Relaxed structures from a DFT study of the (20-23)[1-210] symmetric tilt grain boundary in AlB2-type TiB2

They can include metastable forms and reference structures, such as a clean host or a free molecule. Learned potentials proposed many of the starting structures, and made any amorphous part.

One form of the boundary (60 B and 30 Ti atoms), relaxed in r2SCAN:
90
Lattice="3.0248 0 0 -1.5124 10.163 0 0 0 25.5024" pbc="T T T"
Ti 1.512 7.108 0.005
B 1.512 4.751 0.156
B 0 5.412 0.723
Ti 0 3.055 0.874
B 0 0.68 0.996
B 1.512 1.36 1.56
Ti 0 9.136 1.654
B 0 6.76 1.812
B 1.512 7.432 2.361
Ti 1.512 5.077 2.555
B 1.512 2.709 2.678
Ti 0 1.016 3.333
B 0 3.362 3.274
B 1.512 8.807 3.41
B 0 9.493 3.965
Ti 0 7.09 4.196
B 0 4.711 4.377
B 1.512 5.369 4.941
B 1.512 0.665 5.122
Ti 1.512 3.012 5.086
Ti 1.512 9.136 5.598
B 0 1.269 5.813
B 1.512 6.783 5.958
B 0 2.672 6.815
Ti 0 5.085 6.815
B 0 7.511 6.815
B 1.512 6.783 7.672
B 0 1.269 7.817
Ti 1.512 9.136 8.032
B 1.512 0.665 8.508
Ti 1.512 3.012 8.544
B 1.512 5.369 8.689
B 0 4.711 9.253
Ti 0 7.09 9.434
B 0 9.493 9.666
B 1.512 8.807 10.22
Ti 0 1.016 10.297
B 0 3.362 10.356
B 1.512 2.709 10.952
Ti 1.512 5.077 11.075
B 1.512 7.432 11.269
B 0 6.76 11.818
Ti 0 9.136 11.976
B 1.512 1.36 12.071
B 0 0.68 12.634
Ti 0 3.055 12.756
B 0 5.412 12.907
B 1.512 4.751 13.474
Ti 1.512 7.108 13.625
B 1.512 9.483 13.747
B 0 8.803 14.311
Ti 1.512 1.027 14.406
B 1.512 3.403 14.563
B 0 2.731 15.113
Ti 0 5.086 15.306
B 0 7.454 15.429
B 1.512 6.801 16.025
Ti 1.512 9.147 16.084
B 0 1.356 16.161
B 1.512 0.67 16.716
Ti 1.512 3.073 16.947
B 1.512 5.452 17.129
B 0 4.794 17.692
Ti 0 7.151 17.837
B 0 9.498 17.873
Ti 0 1.027 18.349
B 1.512 8.894 18.564
B 0 3.381 18.709
B 1.512 2.652 19.566
Ti 1.512 5.078 19.566
B 1.512 7.492 19.566
B 0 3.381 20.424
B 1.512 8.894 20.569
Ti 0 1.027 20.784
Ti 0 7.151 21.296
B 0 9.498 21.26
B 0 4.794 21.44
B 1.512 5.452 22.004
Ti 1.512 3.073 22.186
B 1.512 0.67 22.417
B 0 1.356 22.971
Ti 1.512 9.147 23.048
B 1.512 6.801 23.107
B 0 7.454 23.703
Ti 0 5.086 23.826
B 0 2.731 24.02
B 1.512 3.403 24.57
Ti 1.512 1.027 24.727
B 0 8.803 24.822
B 1.512 9.483 25.385

One form of the boundary (60 B and 30 Ti atoms), relaxed in r2SCAN:
90
Lattice="3.0248 0 0 -1.5124 10.163 0 0 0 25.0673" pbc="T T T"
B 0 9.504 0.137
Ti 0 7.138 0.252
B 0 4.768 0.374
B 1.512 5.442 0.934
Ti 1.512 3.065 1.077
B 1.512 0.699 1.237
B 0 1.363 1.802
B 1.512 6.792 2.044
Ti 1.512 9.168 1.957
B 0 7.448 2.619
Ti 0 5.092 2.711
B 0 2.711 2.891
B 1.512 3.39 3.423
Ti 1.512 1.003 3.603
B 0 8.821 3.67
Ti 1.512 7.094 4.411
B 1.512 9.485 4.369
B 1.512 4.763 4.476
B 0 5.381 5.04
Ti 0 3.198 5.197
B 0 9.58 5.477
B 0 6.654 6.097
B 1.512 8.88 6.096
Ti 0 0.924 6.26
B 1.512 2.645 6.85
Ti 1.512 5.067 6.91
B 1.512 7.399 6.916
B 0 6.754 7.752
Ti 0 9.156 7.835
B 1.512 1.326 7.973
B 0 0.656 8.554
Ti 0 3.015 8.557
B 0 5.358 8.765
B 1.512 4.702 9.316
Ti 1.512 7.085 9.469
B 1.512 9.452 9.628
B 0 8.785 10.188
Ti 1.512 0.981 10.318
B 1.512 3.347 10.408
B 0 2.681 10.982
Ti 0 5.053 11.11
B 0 7.423 11.262
B 1.512 6.749 11.819
Ti 1.512 9.121 11.972
B 0 1.333 12.103
B 1.512 0.659 12.671
Ti 1.512 3.025 12.786
B 1.512 5.395 12.908
B 0 4.721 13.468
Ti 0 7.098 13.61
B 0 9.464 13.77
B 1.512 8.8 14.336
Ti 0 0.995 14.491
B 0 3.371 14.577
B 1.512 2.715 15.153
Ti 1.512 5.071 15.245
B 1.512 7.452 15.425
B 0 6.773 15.957
Ti 0 9.16 16.137
B 1.512 1.342 16.204
B 0 0.678 16.903
Ti 0 3.069 16.944
B 0 5.4 17.01
B 1.512 4.782 17.573
Ti 1.512 6.965 17.731
B 1.512 0.583 18.011
B 0 1.283 18.63
B 1.512 3.509 18.63
Ti 1.512 9.239 18.794
B 0 2.764 19.45
Ti 0 5.096 19.443
B 0 7.518 19.383
B 1.512 3.409 20.286
Ti 1.512 1.007 20.368
B 0 8.837 20.507
Ti 1.512 7.148 21.091
B 1.512 9.507 21.088
B 1.512 4.805 21.298
B 0 5.461 21.849
Ti 0 3.078 22.002
B 0 0.711 22.162
B 1.512 1.378 22.722
B 0 6.816 22.942
Ti 0 9.182 22.851
B 1.512 7.482 23.515
Ti 1.512 5.11 23.644
B 1.512 2.74 23.796
B 0 3.414 24.352
Ti 0 1.042 24.505
B 1.512 8.83 24.637

One form of the boundary (116 B and 58 Ti atoms), relaxed in r2SCAN:
174
Lattice="6.0496 0 0 -1.5124 10.163 0 0 0 24.9602" pbc="T T T"
B 0.022 9.422 0.229
B 3.044 9.419 0.242
Ti 0.02 7.052 0.351
Ti 3.042 7.051 0.354
B 0.022 4.685 0.492
B 3.045 4.685 0.492
B 1.533 5.359 1.045
B 4.559 5.361 1.045
Ti 1.536 2.982 1.194
Ti 4.561 2.984 1.191
B 1.533 0.608 1.334
B 4.556 0.613 1.343
B 0.016 1.282 1.896
B 3.05 1.282 1.901
Ti 4.553 9.068 2.034
Ti 1.53 9.072 2.052
B 1.533 6.706 2.167
B 4.556 6.708 2.169
B 0.019 7.383 2.735
B 3.042 7.39 2.716
Ti 0.027 5.011 2.846
Ti 3.051 5.016 2.848
B 0.026 2.633 2.997
B 3.053 2.637 3.001
B 1.543 3.318 3.543
B 4.576 3.319 3.544
Ti 1.52 0.931 3.624
Ti 4.546 0.946 3.711
B 0.019 8.74 3.822
B 3.024 8.741 3.823
B 4.527 9.385 4.37
Ti 1.55 7.044 4.526
Ti 4.555 7.062 4.537
B 1.526 9.395 4.468
B 1.535 4.718 4.64
B 4.578 4.724 4.631
B 3.054 5.364 5.142
B 0.03 5.348 5.165
Ti 0.081 2.993 5.347
Ti 3.084 3.143 5.299
B 0.072 0.508 5.478
B 1.019 8.749 6.003
B -0.954 8.96 5.967
B 4.766 1.312 6.117
Ti 2.559 0.808 6.261
B 1.547 2.735 7.014
B 4.527 2.75 6.966
Ti 1.495 5.121 6.97
Ti 4.556 5.155 6.959
B 1.469 7.487 7.068
B 4.571 7.567 7.061
B 3.022 6.897 7.597
B -0.016 6.826 7.707
Ti 3.002 9.214 7.842
B 4.493 1.342 7.944
Ti -0.026 9.165 7.979
B 1.447 1.409 8.103
B -0.037 0.719 8.619
B 2.971 0.713 8.582
Ti -0.005 3.092 8.674
Ti 3.023 3.083 8.666
B 3.02 5.49 8.734
B -0.015 5.463 8.782
B 1.506 4.809 9.341
B 4.52 4.806 9.34
Ti 1.496 7.158 9.492
Ti 4.522 7.171 9.481
B 1.492 9.529 9.68
B 4.503 9.538 9.687
B -0.025 8.856 10.249
B 3.002 8.853 10.207
Ti 1.489 1.067 10.385
Ti 4.517 1.061 10.369
B 1.498 3.448 10.467
B 4.517 3.442 10.459
B -0.019 2.769 11.033
B 3.007 2.77 11.038
Ti -0.02 5.14 11.161
Ti 3.009 5.143 11.157
B -0.021 7.5 11.32
B 3.004 7.502 11.311
B 1.493 6.83 11.869
B 4.515 6.829 11.867
Ti 1.49 9.202 12.025
Ti 4.515 9.202 12.03
B -0.022 1.42 12.156
B 3.005 1.42 12.157
B 1.493 0.744 12.722
B 4.515 0.741 12.709
Ti 1.495 3.112 12.834
Ti 4.517 3.111 12.831
B 1.492 5.478 12.972
B 4.515 5.478 12.972
B -0.021 4.802 13.525
B 3.004 4.804 13.525
Ti -0.024 7.179 13.671
Ti 3.001 7.181 13.674
B -0.019 9.55 13.823
B 3.005 9.555 13.814
B 1.487 8.881 14.381
B 4.521 8.881 14.376
Ti -0.015 1.095 14.514
Ti 3.007 1.091 14.532
B -0.019 3.455 14.65
B 3.004 3.457 14.647
B 1.495 2.773 15.196
B 4.518 2.78 15.215
Ti 1.486 5.147 15.328
Ti 4.51 5.152 15.326
B 1.484 7.526 15.481
B 4.511 7.53 15.478
B -0.039 6.844 16.024
B 2.995 6.845 16.023
Ti 3.017 9.232 16.104
Ti -0.009 9.217 16.191
B 1.513 1.422 16.303
B 4.518 1.423 16.302
B 0.01 0.778 16.85
B 3.011 0.768 16.948
Ti -0.018 3.101 17.017
Ti 2.987 3.119 17.006
B -0.041 5.439 17.111
B 3.002 5.445 17.12
B 1.483 4.799 17.622
B 4.508 4.815 17.645
Ti 1.454 7.02 17.779
Ti 4.456 7.17 17.827
B 4.466 9.655 17.958
B 5.491 1.203 18.447
B 3.518 1.414 18.483
B -0.229 8.851 18.597
Ti 1.978 9.355 18.741
Ti -0.019 5.008 19.439
B 0.01 7.413 19.446
B -0.034 2.596 19.541
B 3.068 2.677 19.548
Ti 3.042 5.042 19.45
B 2.99 7.428 19.495
B 1.515 3.266 20.077
B 4.554 3.337 20.187
Ti 1.536 0.949 20.322
B 0.045 8.821 20.424
Ti 4.563 0.998 20.459
B 3.09 8.754 20.583
Ti 1.515 7.08 21.147
B 1.567 9.45 21.062
B 4.575 9.445 21.1
B 1.518 4.673 21.215
Ti 4.542 7.071 21.154
B 4.552 4.7 21.262
B 0.017 5.357 21.82
B 3.031 5.354 21.821
Ti 0.015 2.992 21.961
Ti 3.041 3.005 21.972
B 0.034 0.625 22.167
B 3.045 0.634 22.16
B 1.535 1.31 22.687
B 4.562 1.307 22.729
Ti 0.02 9.102 22.849
B 0.02 6.721 22.939
B 3.039 6.715 22.947
Ti 3.048 9.096 22.865
B 1.531 7.393 23.518
B 4.556 7.394 23.513
Ti 1.528 5.02 23.637
Ti 4.557 5.023 23.641
B 1.533 2.661 23.791
B 4.558 2.663 23.8
B 0.022 3.334 24.347
B 3.045 3.333 24.349
Ti 0.023 0.961 24.51
Ti 3.047 0.961 24.505
B 1.532 8.743 24.637
B 4.559 8.743 24.636

One form of the boundary (60 B and 30 Ti atoms), relaxed in r2SCAN:
90
Lattice="3.0248 0 0 -1.5124 10.163 0 0 0 25.8337" pbc="T T T"
B 2.269 2.845 0.071
Ti 2.269 0.467 0.26
B 0.756 8.268 0.396
B -0.756 8.928 0.975
Ti -0.756 6.566 1.056
B 2.269 4.203 1.167
B 0.756 4.894 1.72
Ti 0.756 2.501 1.874
B 0.756 0.123 2.097
B 2.269 0.809 2.623
Ti 0.756 8.554 2.771
B 0.756 6.237 2.857
Ti 2.269 4.564 3.447
B -0.756 6.811 3.556
B 2.269 2.206 3.689
B 0.756 2.866 4.152
Ti 0.756 0.535 4.487
B -0.756 8.215 4.626
B 0.756 9.031 4.975
B -0.756 5.859 5.634
Ti 2.269 3.392 5.779
B 0.756 5.25 6.219
Ti 0.756 7.575 6.547
B 0.756 9.988 6.509
B -0.756 9.392 7.219
Ti 0.756 1.5 7.438
B 0.756 3.898 7.446
B 2.269 3.211 8.037
Ti -0.756 5.583 8.119
B -0.756 7.976 8.269
B 0.756 7.296 8.84
Ti 0.756 9.676 8.965
B 2.269 1.877 9.166
B 0.756 1.206 9.725
Ti 0.756 3.581 9.827
B 0.756 5.947 9.944
B -0.756 5.273 10.502
Ti -0.756 7.653 10.642
B -0.756 10.014 10.811
B 0.756 9.345 11.361
Ti 2.269 1.549 11.514
B 2.269 3.923 11.624
B 0.756 3.247 12.185
Ti 0.756 5.62 12.297
B 0.756 7.994 12.447
B -0.756 7.318 12.988
Ti -0.756 9.696 13.177
B 0.756 1.895 13.313
B 2.269 1.235 13.892
Ti 2.269 3.597 13.973
B -0.756 5.96 14.084
B 0.756 5.269 14.637
Ti 0.756 7.662 14.791
B 0.756 10.04 15.014
B -0.756 9.354 15.54
Ti 0.756 1.609 15.688
B 0.756 3.926 15.774
Ti -0.756 5.599 16.364
B 2.269 3.352 16.472
B -0.756 7.957 16.606
B 0.756 7.297 17.069
Ti 0.756 9.628 17.404
B 2.269 1.948 17.543
B 0.756 1.132 17.892
B 2.269 4.304 18.551
Ti -0.756 6.771 18.696
B 0.756 4.913 19.136
B 0.756 0.175 19.425
Ti 0.756 2.588 19.464
B 2.269 0.771 20.135
B 0.756 6.265 20.363
Ti 0.756 8.663 20.355
Ti 2.269 4.58 21.036
B -0.756 6.952 20.954
B 2.269 2.187 21.186
B 0.756 2.867 21.757
Ti 0.756 0.487 21.882
B -0.756 8.286 22.083
B 0.756 8.957 22.642
Ti 0.756 6.582 22.744
B 0.756 4.216 22.861
B 2.269 4.89 23.419
Ti 2.269 2.51 23.559
B 2.269 0.149 23.727
B 0.756 0.818 24.278
Ti -0.756 8.614 24.431
B -0.756 6.24 24.541
B 0.756 6.916 25.102
Ti 0.756 4.543 25.214
B 0.756 2.169 25.364

The cleaved cell (60 B and 30 Ti atoms), relaxed in r2SCAN:
90
Lattice="3.0248 0 0 -1.5124 10.163 0 0 0 38.5024" pbc="T T F"
B 0 2.795 7.074
Ti 0 5.018 7.206
B 0 7.478 7.293
B 1.512 6.764 7.615
B 0 1.352 7.942
Ti 1.512 9.083 7.893
B 1.512 0.658 8.455
Ti 1.512 3.034 8.755
B 1.512 5.401 8.864
B 0 4.745 9.452
Ti 0 7.082 9.572
B 0 9.475 9.639
B 1.512 8.792 10.213
Ti 0 1.008 10.348
B 0 3.37 10.533
B 1.512 2.689 11.081
Ti 1.512 5.077 11.234
B 1.512 7.449 11.36
B 0 6.774 11.917
Ti 0 9.139 12.03
B 1.512 1.34 12.166
B 0 0.666 12.714
Ti 0 3.048 12.874
B 0 5.424 13.031
B 1.512 4.754 13.59
Ti 1.512 7.117 13.723
B 1.512 9.479 13.831
B 0 8.802 14.392
Ti 1.512 1.019 14.5
B 1.512 3.4 14.674
B 0 2.726 15.217
Ti 0 5.085 15.415
B 0 7.456 15.526
B 1.512 6.801 16.122
Ti 1.512 9.145 16.176
B 0 1.351 16.263
B 1.512 0.666 16.814
Ti 1.512 3.069 17.05
B 1.512 5.452 17.232
B 0 4.793 17.794
Ti 0 7.152 17.935
B 0 9.495 17.973
Ti 0 1.022 18.449
B 1.512 8.889 18.655
B 0 3.379 18.812
B 1.512 2.651 19.67
Ti 1.512 5.077 19.668
B 1.512 7.494 19.668
B 0 3.381 20.525
B 1.512 8.893 20.678
Ti 0 1.028 20.889
Ti 0 7.152 21.4
B 0 9.499 21.363
B 0 4.795 21.543
B 1.512 5.452 22.105
Ti 1.512 3.07 22.29
B 1.512 0.669 22.523
B 0 1.355 23.076
B 1.512 6.8 23.215
Ti 1.512 9.147 23.154
B 0 7.455 23.809
Ti 0 5.085 23.928
B 0 2.729 24.126
B 1.512 3.404 24.667
Ti 1.512 1.028 24.834
B 0 8.804 24.935
B 1.512 9.484 25.498
Ti 1.512 7.11 25.612
B 1.512 4.75 25.76
B 0 5.415 26.313
Ti 0 3.056 26.476
B 0 0.678 26.613
B 1.512 1.358 27.164
Ti 0 9.143 27.281
B 0 6.757 27.412
B 1.512 7.437 27.965
Ti 1.512 5.077 28.145
B 1.512 2.703 28.295
Ti 0 0.99 28.946
B 0 3.384 28.868
B 1.512 8.811 29.058
B 0 9.467 29.645
Ti 0 7.101 29.744
B 0 4.729 30.049
Ti 1.512 2.993 30.612
B 1.512 5.424 30.555
B 1.512 0.67 30.897
B 0 1.386 31.219
Ti 1.512 9.085 31.304
B 1.512 6.866 31.428

The cleaved cell (60 B and 30 Ti atoms), relaxed in r2SCAN:
90
Lattice="3.0248 0 0 -1.5124 10.163 0 0 0 38.5024" pbc="T T F"
B 0 2.824 6.843
Ti 0 5.087 6.948
B 1.512 6.739 7.534
B 0 1.352 7.66
Ti 1.512 9.056 7.716
B 1.512 0.625 8.157
Ti 1.512 3.031 8.499
B 1.512 5.396 8.62
B 0 4.723 9.201
Ti 0 7.085 9.289
B 0 9.455 9.388
B 1.512 8.795 9.98
Ti 0 0.996 10.073
B 0 3.363 10.275
B 1.512 2.678 10.819
Ti 1.512 5.074 10.978
B 1.512 7.434 11.093
B 0 6.766 11.666
Ti 0 9.133 11.773
B 1.512 1.333 11.906
B 0 0.659 12.456
Ti 0 3.039 12.617
B 0 5.416 12.771
B 1.512 4.746 13.334
Ti 1.512 7.108 13.464
B 1.512 9.473 13.571
B 0 8.798 14.136
Ti 1.512 1.013 14.243
B 1.512 3.393 14.416
B 0 2.721 14.961
Ti 0 5.079 15.154
B 0 7.45 15.266
B 1.512 6.796 15.863
Ti 1.512 9.14 15.918
B 0 1.346 16.005
B 1.512 0.661 16.558
Ti 1.512 3.063 16.791
B 1.512 5.445 16.971
B 0 4.789 17.536
Ti 0 7.147 17.675
B 0 9.489 17.713
Ti 0 1.017 18.194
B 1.512 8.884 18.395
B 0 3.377 18.555
B 1.512 2.649 19.412
Ti 1.512 5.076 19.411
B 1.512 7.492 19.41
B 0 3.38 20.267
B 1.512 8.891 20.421
Ti 0 1.025 20.631
Ti 0 7.152 21.145
B 0 9.498 21.104
B 0 4.796 21.286
B 1.512 5.453 21.848
Ti 1.512 3.074 22.031
B 1.512 0.669 22.265
B 0 1.356 22.816
Ti 1.512 9.147 22.897
B 1.512 6.802 22.958
B 0 7.458 23.55
Ti 0 5.09 23.669
B 0 2.732 23.864
B 1.512 3.406 24.405
Ti 1.512 1.027 24.577
B 0 8.803 24.682
B 1.512 9.483 25.24
Ti 1.512 7.116 25.354
B 1.512 4.756 25.498
B 0 5.422 26.055
Ti 0 3.059 26.211
B 0 0.677 26.353
B 1.512 1.359 26.901
Ti 0 9.143 27.032
B 0 6.766 27.166
B 1.512 7.445 27.717
Ti 1.512 5.074 27.873
B 1.512 2.706 28.022
B 0 3.388 28.592
Ti 0 0.998 28.669
B 1.512 8.803 28.841
B 0 9.487 29.404
Ti 0 7.07 29.491
B 0 4.723 29.757
Ti 1.512 3.012 30.346
B 1.512 5.419 30.266
B 1.512 0.71 30.572
B 0 1.416 30.925
Ti 1.512 9.107 31.178
B 1.512 6.866 31.261
B 0 7.579 31.659
